Relaxed surfaces of K2MgAu9 (Pmmm)

Miller indices refer to the conventional cell with roughly a = 5.7 Å, b = 9.9 Å, c = 4.5 Å. A slab's termination, or an adsorbate's site, needn't be the most stable one. Unless it was free, the lattice is the bulk crystal's, which may come from another functional.

A (110) slab with O added as an adsorbate (36 Au, 8 K, 4 Mg and 1 O atoms), relaxed in RPBE with the first 32 atoms held:
49
Lattice="9.0702 0 0 0 11.8425 0 0 0 24.2317" pbc="T T F"
K 0 6.271 6.233
K 4.535 6.271 6.233
K 0 0.22 6.503
K 4.535 0.22 6.503
Au 2.268 3.443 6.598
Au 6.803 3.443 6.598
Au 2.268 9.124 6.553
Au 6.803 9.124 6.553
Au 0 3.26 8.3
Au 4.535 3.26 8.3
Au 0 9.062 8.32
Au 4.535 9.062 8.32
Au 2.268 7.515 9.083
Au 6.803 7.515 9.083
Au 2.268 1.724 9.22
Au 6.803 1.724 9.22
Mg 2.268 4.62 9.151
Mg 6.803 4.62 9.151
Au 2.268 10.541 9.151
Au 6.803 10.541 9.151
Au 0 0.141 10.007
Au 4.535 0.141 10.007
Au 0 6.01 9.976
Au 4.535 6.01 9.976
K 0 3.08 11.749
K 4.535 3.08 11.749
Au 2.268 5.949 11.725
Au 6.803 5.949 11.725
K 0 9.001 11.749
K 4.535 9.001 11.749
Au 2.268 0.21 11.773
Au 6.803 0.21 11.773
Au 0 11.684 13.33
Au 4.535 6.148 13.503
Au 4.535 0.206 13.708
Au 0 5.968 13.68
Au 2.475 4.465 14.309
Au 6.595 4.465 14.309
Au 2.24 7.521 14.307
Au 6.83 7.521 14.307
Au 2.309 10.463 14.337
Au 6.761 10.463 14.337
Mg 1.847 1.412 14.919
Mg 7.223 1.412 14.919
Au 4.535 8.948 14.934
Au 0 9.023 14.902
Au 4.535 2.696 14.971
Au 0 3.631 15.09
O 0 1.516 15.627

A (110) slab with O added as an adsorbate (36 Au, 8 K, 4 Mg and 1 O atoms), relaxed in RPBE with the first 32 atoms held:
49
Lattice="9.0702 0 0 0 11.8425 0 0 0 24.2317" pbc="T T F"
K 0 6.271 6.233
K 4.535 6.271 6.233
K 0 0.22 6.503
K 4.535 0.22 6.503
Au 2.268 3.443 6.598
Au 6.803 3.443 6.598
Au 2.268 9.124 6.553
Au 6.803 9.124 6.553
Au 0 3.26 8.3
Au 4.535 3.26 8.3
Au 0 9.062 8.32
Au 4.535 9.062 8.32
Au 2.268 7.515 9.083
Au 6.803 7.515 9.083
Au 2.268 1.724 9.22
Au 6.803 1.724 9.22
Mg 2.268 4.62 9.151
Mg 6.803 4.62 9.151
Au 2.268 10.541 9.151
Au 6.803 10.541 9.151
Au 0 0.141 10.007
Au 4.535 0.141 10.007
Au 0 6.01 9.976
Au 4.535 6.01 9.976
K 0 3.08 11.749
K 4.535 3.08 11.749
Au 2.268 5.949 11.725
Au 6.803 5.949 11.725
K 0 9.001 11.749
K 4.535 9.001 11.749
Au 2.268 0.21 11.773
Au 6.803 0.21 11.773
Au 0.008 5.999 13.542
Au 4.537 6.079 13.514
Au 0.019 11.825 13.506
Au 4.543 0.121 13.622
Au 6.695 4.496 14.234
Au 6.817 7.482 14.325
Au 2.282 10.349 14.33
Mg 6.896 1.444 14.44
Au 2.415 4.587 14.395
Au 2.256 7.466 14.375
Au 6.805 10.417 14.355
Mg 2.26 1.254 14.643
Au 4.552 8.934 14.925
Au 9.061 8.937 14.949
Au 4.639 2.752 14.956
Au 8.799 3.186 15.083
O 1.74 2.86 15.564

A (110) slab with O added as an adsorbate (36 Au, 8 K, 4 Mg and 1 O atoms), relaxed in RPBE with the first 28 atoms held:
49
Lattice="9.0702 0 0 0 11.8425 0 0 0 24.2317" pbc="T T F"
Au 0 2.91 6.792
Au 4.535 2.91 6.792
Au 0 8.936 6.826
Au 4.535 8.936 6.826
Mg 2.268 1.466 7.252
Mg 6.803 1.466 7.252
Au 2.268 4.404 7.45
Au 6.803 4.404 7.45
Au 2.268 7.463 7.399
Au 6.803 7.463 7.399
Au 2.268 10.421 7.371
Au 6.803 10.421 7.371
Au 0 0.094 8.12
Au 4.535 0.094 8.12
Au 0 5.993 8.128
Au 4.535 5.993 8.128
Au 2.268 0.21 9.959
Au 6.803 0.21 9.959
K 0 3.08 9.983
K 4.535 3.08 9.983
Au 2.268 5.949 10.007
Au 6.803 5.949 10.007
K 0 9.001 9.983
K 4.535 9.001 9.983
Au 0 0.141 11.725
Au 4.535 0.141 11.725
Au 0 6.01 11.756
Au 4.535 6.01 11.756
Au 6.803 1.717 12.458
Au 2.268 10.519 12.548
Mg 2.268 4.678 12.565
Au 6.803 7.538 12.574
Au 2.268 7.555 12.551
Au 6.803 10.52 12.563
Au 2.268 1.626 12.744
Mg 6.803 4.685 12.661
Au 4.571 3.234 13.285
Au 9.034 3.234 13.285
Au 0.007 8.972 13.485
Au 4.528 8.972 13.485
Au 2.268 3.427 14.93
Au 6.803 3.375 15.152
Au 6.803 9.156 15.151
Au 2.268 9.259 15.176
K 4.55 0.25 15.256
K 9.056 0.25 15.256
K 0.172 6.105 15.929
K 4.363 6.105 15.929
O 2.268 4.667 16.46

A (110) slab (36 Au, 8 K and 4 Mg atoms), relaxed in RPBE with the first 32 atoms held:
48
Lattice="9.0702 0 0 0 11.8425 0 0 0 24.2317" pbc="T T F"
K 0 6.271 6.233
K 4.535 6.271 6.233
K 0 0.22 6.503
K 4.535 0.22 6.503
Au 2.268 3.443 6.598
Au 6.803 3.443 6.598
Au 2.268 9.124 6.553
Au 6.803 9.124 6.553
Au 0 3.26 8.3
Au 4.535 3.26 8.3
Au 0 9.062 8.32
Au 4.535 9.062 8.32
Au 2.268 7.515 9.083
Au 6.803 7.515 9.083
Au 2.268 1.724 9.22
Au 6.803 1.724 9.22
Mg 2.268 4.62 9.151
Mg 6.803 4.62 9.151
Au 2.268 10.541 9.151
Au 6.803 10.541 9.151
Au 0 0.141 10.007
Au 4.535 0.141 10.007
Au 0 6.01 9.976
Au 4.535 6.01 9.976
K 0 3.08 11.749
K 4.535 3.08 11.749
Au 2.268 5.949 11.725
Au 6.803 5.949 11.725
K 0 9.001 11.749
K 4.535 9.001 11.749
Au 2.268 0.21 11.773
Au 6.803 0.21 11.773
Au 0 0.118 13.631
Au 4.535 0.121 13.626
Au 0 5.985 13.631
Au 4.535 5.983 13.634
Au 2.269 4.425 14.286
Au 6.801 4.425 14.286
Au 2.267 7.472 14.321
Au 6.803 7.472 14.321
Au 2.267 10.421 14.333
Au 6.803 10.421 14.333
Mg 2.272 1.475 14.472
Mg 6.799 1.475 14.472
Au 0 2.947 14.933
Au 0 8.94 14.91
Au 4.535 8.94 14.9
Au 4.535 2.941 14.95
